Relaxed surfaces of Cs4ZnHg3In2Ga2Te12 (C2/c)

Miller indices refer to the conventional cell with roughly a = 12.5 Å, b = 12.5 Å, c = 24.5 Å, beta = 97.4°. A slab's termination, or an adsorbate's site, needn't be the most stable one. Unless it was free, the lattice is the bulk crystal's, which may come from another functional.

A (001) slab (8 Cs, 4 Ga, 6 Hg, 4 In, 24 Te and 2 Zn atoms), relaxed in r2SCAN:
48
Lattice="8.8609 0 0 -0.0058 8.8609 0 0 0 37.9286" pbc="T T F"
Te 0.197 1.219 8.123
Te 0.261 5.434 8.156
Cs 4.342 1.093 8.907
Cs 4.181 5.555 9.019
Ga 0.128 3.315 9.74
In 0.083 7.767 9.759
Te 6.666 3.341 11.002
Te 6.526 7.721 11.154
Te 2.253 3.239 11.317
Te 2.323 7.853 11.44
Hg 6.716 1.181 12.812
Hg 6.742 5.437 12.876
Zn 2.141 1.173 12.956
Hg 2.141 5.478 13.028
Te 4.353 0.963 14.428
Te 0.058 1.045 14.576
Te 4.49 5.701 14.634
Te 8.809 5.555 14.789
Ga -0.001 3.24 16.02
In 4.427 3.274 15.967
Cs 2.227 7.759 17.073
Cs 6.63 7.915 17.113
Te 6.736 3.113 17.625
Te 2.119 3.235 17.63
Te 0.093 7.846 20.298
Te 4.338 7.968 20.304
Cs 4.443 3.166 20.815
Cs 8.847 3.322 20.855
Ga 2.214 7.841 21.908
In 6.647 7.807 21.961
Te 2.264 5.526 23.139
Te 6.584 5.38 23.295
Te 2.16 1.174 23.353
Te 6.727 1.257 23.5
Hg 0.072 5.603 24.9
Zn 0.078 1.047 24.972
Hg 4.364 1.039 25.117
Hg 4.332 5.644 25.052
Te 8.75 3.228 26.488
Te 8.82 7.842 26.612
Te 4.547 3.36 26.775
Te 4.407 7.74 26.926
In 2.129 3.314 28.169
Ga 2.085 7.766 28.189
Cs 6.892 5.526 28.91
Cs 6.737 1.126 29.021
Te 2.022 1.001 29.806
Te 1.951 5.647 29.773

A (110) slab (16 Cs, 8 Ga, 12 Hg, 8 In, 48 Te and 4 Zn atoms), relaxed in r2SCAN:
96
Lattice="8.8609 0 0 -2.2185 24.3194 0 0 0 33.5796" pbc="T T F"
Te 5.501 4.615 8.157
Te 1.094 4.364 8.352
Cs 5.825 10.7 8.765
Te 0.851 10.973 8.848
Hg 3.23 5.957 9.15
Te 3.157 16.953 9.093
Hg 7.79 5.898 9.179
Te -0.991 17.255 9.421
In 5.539 16.022 9.936
Cs -1.128 22.558 10.446
In 5.539 3.078 10.52
Te 7.836 1.405 10.625
Ga 1.088 3.026 10.634
Cs 3.311 22.639 10.65
Te 3.224 1.429 10.683
Te 3.314 8.14 10.77
Ga 0.973 9.465 10.849
Cs 1.056 14.191 10.924
Te 7.663 7.895 11.021
Te 5.594 13.683 11.483
Hg 3.314 18.014 11.686
Zn -1.162 18.247 11.835
Te 1.042 19.785 11.857
Te 5.565 19.861 12.001
Te 1.068 4.412 12.869
Te 5.614 4.488 12.92
Zn 7.811 6.018 12.91
Hg 3.305 6.21 12.862
Te 1.038 10.761 13.196
Cs 5.456 10.251 13.32
Ga 5.623 14.997 13.803
Te -1.026 16.424 13.767
Te 3.289 16.202 13.865
In 1.101 21.085 14.325
Ga 5.539 21.117 14.304
Te -1.208 22.756 14.431
Te 3.416 22.75 14.494
Cs 3.326 1.656 14.749
Cs 7.741 1.683 14.774
Te 7.591 7.386 15.168
Te 3.473 7.567 15.339
In 1.049 8.927 15.331
Te 5.739 13.209 15.753
Cs 0.941 13.692 15.772
Hg 3.412 17.865 16.104
Hg -1.177 17.86 16.154
Te 5.536 19.667 16.48
Te 1.128 19.517 16.599
Te 5.509 3.994 16.981
Te 1.1 3.843 17.099
Hg 7.814 5.651 17.425
Hg 3.224 5.646 17.476
Cs 5.696 9.819 17.808
Te 0.897 10.302 17.827
In 5.588 14.584 18.248
Te 3.164 15.943 18.24
Te -0.954 16.124 18.411
Cs -1.104 21.828 18.806
Cs 3.311 21.854 18.83
Te 3.221 0.76 19.086
Te 7.845 0.754 19.149
Ga 1.098 2.393 19.276
In 5.536 2.426 19.254
Te 3.348 7.309 19.715
Te 7.663 7.087 19.813
Ga 1.013 8.513 19.777
Cs 1.181 13.26 20.26
Te 5.599 12.75 20.383
Hg 3.332 17.3 20.718
Zn -1.174 17.492 20.67
Te 1.022 19.022 20.66
Te 5.569 19.099 20.71
Te 1.072 3.649 21.578
Te 5.594 3.726 21.722
Zn 7.799 5.264 21.744
Hg 3.323 5.497 21.893
Te 1.043 9.828 22.097
Te -1.026 15.615 22.559
Cs 5.581 9.319 22.656
Ga 5.663 14.045 22.731
Te 3.322 15.37 22.81
Cs 3.325 0.871 22.93
Ga 5.548 20.484 22.945
Te 3.412 22.081 22.896
Te -1.199 22.106 22.955
Cs 7.764 0.953 23.134
In 1.098 20.433 23.06
In 1.097 7.489 23.644
Te 7.628 6.255 24.159
Hg -1.153 17.613 24.4
Hg 3.406 17.554 24.43
Te 3.48 6.558 24.486
Te 5.785 12.537 24.732
Cs 0.811 12.811 24.815
Te 5.542 19.146 25.227
Te 1.136 18.896 25.423

A (11-1) slab (16 Cs, 8 Ga, 12 Hg, 8 In, 48 Te and 4 Zn atoms), relaxed in r2SCAN with the first 48 atoms held:
96
Lattice="8.8609 0 0 -2.2243 25.1119 0 0 0 32.6969" pbc="T T F"
Ga 1.018 8.238 12.47
Te -1.043 15.915 12.571
Te 3.299 15.717 12.733
Te 3.343 7.051 12.759
Te 7.685 6.853 12.921
Ga 5.625 14.53 13.021
Te 5.506 19.913 13.872
In 5.548 2.322 14.137
Te 0.994 10.364 14.073
Te 1.148 19.816 14.054
Ga 1.099 2.293 14.185
Cs 5.562 9.871 14.327
Hg 3.413 18.077 14.256
Hg -1.177 18.167 14.267
Te 7.852 0.731 14.636
Te 3.228 0.782 14.73
Hg 3.261 5.904 15.332
Zn 7.818 5.821 15.353
Cs -1.098 22.722 15.404
Te 5.749 13.548 15.498
Cs 0.938 14.058 15.467
Cs 3.306 22.778 15.533
Te 1.029 4.276 15.916
Te 5.63 4.419 15.961
In 1.054 9.366 16.735
Te 3.146 17.006 16.898
Te -0.964 17.252 16.974
Te 7.6 7.86 17.063
Te 3.49 8.106 17.138
In 5.583 15.746 17.301
Te 1.007 20.693 18.075
Te 5.607 20.835 18.121
Cs 3.33 2.334 18.503
Te 0.887 11.564 18.539
Cs 7.735 2.39 18.633
Cs 5.699 11.054 18.569
Hg 3.376 19.208 18.705
Zn -1.181 19.291 18.684
Te 3.409 24.33 19.307
Te -1.216 24.381 19.401
Cs 1.075 15.241 19.71
Hg 7.813 6.945 19.77
Hg 3.224 7.035 19.78
In 1.088 22.79 19.9
Ga 5.537 22.819 19.852
Te 5.489 5.296 19.983
Te 5.642 14.748 19.964
Te 1.13 5.199 20.164
Te 3.119 14.81 8.169
Te 3.478 5.474 8.334
Te -0.975 15.123 8.296
Te 7.572 5.317 8.36
In 1.061 6.563 8.84
In 5.526 14.187 9.174
Te 1.011 18.461 9.494
Te 5.621 18.603 9.554
Cs 5.624 8.454 9.685
Te 0.92 9.104 10.001
Hg 3.357 16.95 10.048
Zn -1.154 17.04 10.112
Cs 7.768 0.083 10.384
Cs 1.048 12.964 10.796
Cs 1.097 25.03 10.753
Hg 3.276 4.792 11.039
Hg 7.783 4.71 11.077
Te 3.429 22.141 11.108
Te -1.219 22.16 11.199
In 1.104 20.497 11.331
Ga 5.538 20.508 11.302
Te 5.498 2.994 11.449
Te 5.631 12.441 11.409
Te 1.135 2.953 11.655
Ga 1.018 10.769 21.06
Te -1.045 18.132 21.077
Te 3.346 9.465 21.3
Te 3.307 17.934 21.302
Te 7.684 9.252 21.437
Ga 5.647 16.671 21.774
Hg 3.356 20.418 22.246
Hg -1.164 20.54 22.226
Te 5.486 22.216 22.489
Ga 1.097 4.593 22.706
In 5.532 4.667 22.679
Te 0.953 12.673 22.722
Te 1.138 22.112 22.72
Cs 5.508 0.189 23.064
Te 7.835 3.043 23.1
Cs 5.68 12.468 23.091
Cs 1.125 0.052 23.243
Te 3.227 3.102 23.254
Zn 7.805 7.665 23.41
Hg 3.261 7.786 23.431
Cs 0.874 16.08 24.113
Te 5.766 16.101 24.215
Te 1.011 6.534 24.503
Te 5.639 6.754 24.568

A (111) slab (16 Cs, 8 Ga, 12 Hg, 8 In, 48 Te and 4 Zn atoms), relaxed in r2SCAN with the first 68 atoms held:
96
Lattice="8.8609 0 0 -2.2127 26.6325 0 0 0 36.0244" pbc="T T F"
Hg 7.819 7.247 12.493
Te 7.852 2.089 12.625
Hg 3.229 7.31 12.559
Te 3.228 2.068 12.73
Te 3.305 18.491 12.725
Te -1.037 18.747 12.728
Ga 1.099 3.577 13.282
In 5.548 3.63 13.263
Te 5.755 15.053 13.454
Cs 0.944 15.463 13.758
Cs 5.704 11.169 14.209
Te 0.893 11.58 14.513
In 1.1 23.002 14.703
Ga 5.549 23.055 14.685
Te 7.685 7.886 15.239
Te 3.343 8.141 15.242
Te 3.42 24.564 15.237
Te -1.204 24.543 15.342
Hg 3.419 19.323 15.408
Hg -1.171 19.386 15.474
Ga 1.018 9.237 15.782
Te 1.029 3.987 15.882
Te 5.63 4.067 16.008
In 5.589 15.581 16.248
Te 5.512 20.977 16.292
Zn 7.818 5.533 16.442
Te 1.154 20.787 16.369
Hg 3.261 5.61 16.479
Cs 3.33 0.837 16.62
Te 3.152 16.806 16.747
Cs 7.735 0.797 16.756
Te -0.958 16.946 16.963
Te 5.648 13.107 17.649
Cs 1.081 13.649 17.771
Cs 5.562 9.297 18.254
Te 0.994 9.839 18.375
Te 7.6 6 19.061
Te 3.49 6.14 19.277
Cs -1.092 22.149 19.269
Cs 3.312 22.109 19.404
Hg 3.382 17.336 19.546
Zn -1.175 17.412 19.583
Te 1.13 1.969 19.733
Te 5.489 2.159 19.655
In 1.054 7.365 19.777
Te 1.013 18.879 20.016
Te 5.613 18.958 20.142
Ga 5.625 13.709 20.242
Hg 3.224 3.623 20.617
Hg 7.813 3.56 20.55
Te 5.634 25.035 20.683
Te 3.299 14.804 20.783
Te -1.043 15.06 20.786
Te 1.009 25.014 20.787
Ga -1.119 26.523 21.34
In 3.33 26.576 21.321
Te 5.749 11.366 21.512
Cs 0.938 11.777 21.815
Cs 5.699 7.483 22.267
Te 0.887 7.893 22.57
Ga 5.543 19.369 22.742
In 1.094 19.316 22.761
Te 7.679 4.199 23.296
Te 3.338 4.455 23.299
Te 3.415 20.878 23.294
Te -1.21 20.857 23.399
Hg 3.413 15.636 23.465
Hg -1.177 15.699 23.531
Te 3.204 20.812 8.467
Te -1.02 20.991 8.841
In 5.554 19.559 8.949
Cs 1.032 17.83 9.416
Te 5.631 16.87 9.63
Hg 3.335 20.917 11.275
Te 5.501 5.997 11.477
Zn -1.146 21.085 11.457
Te 1.13 5.721 11.556
Cs -1.114 25.673 11.579
Cs 3.33 25.671 11.574
Te 1.047 22.56 11.952
Te 5.589 22.59 12.11
Ga 5.635 17.368 12.22
Ga 1.007 5.577 23.804
Te 1.053 0.355 23.914
Te 5.595 0.385 24.072
Cs 1.099 23.907 24.45
Cs 5.543 23.905 24.446
Te 1.141 16.949 24.547
Te 5.513 17.225 24.469
Zn 7.789 1.86 24.567
Hg 3.308 2.029 24.75
Te 1.011 6.076 26.394
Cs 5.611 5.116 26.609
In 1.088 3.386 27.075
Te 7.662 1.955 27.183
Te 3.439 2.134 27.557
